Relaxed crystal structures

CoNiAl2 (P4/mmm), relaxed in r2SCAN:
{"group": "P4/mmm", "cell": {"a": 2.869, "c": 5.641}, "sites": [["Co", "1a", 0, 0, 0], ["Ni", "1b", 0, 0, 0.5], ["Al", "2h", 0.5, 0.5, 0.2446]]}

LuCoAl (Amm2), relaxed in r2SCAN:
{"group": "Amm2", "cell": {"a": 8.53, "b": 5.228, "c": 8.992}, "sites": [["Lu", "4c", 0.1765, 0, 0], ["Lu", "4c", 0.3076, 0, 0.3353], ["Co", "2a", 0, 0, 0.4979], ["Co", "2b", 0.5, 0, 0.8344], ["Co", "4d", 0, 0.235, 0.2582], ["Al", "4c", 0.2418, 0, 0.6753], ["Al", "4e", 0.5, 0.2458, 0.0802]]}

LuCo2 (P63/mmc), relaxed in r2SCAN:
{"group": "P6_3/mmc", "cell": {"a": 4.948, "c": 8.36}, "sites": [["Lu", "4f", "1/3", "2/3", 0.0641], ["Co", "2a", 0, 0, 0], ["Co", "6h", 0.8341, 0.6682, 0.25]]}
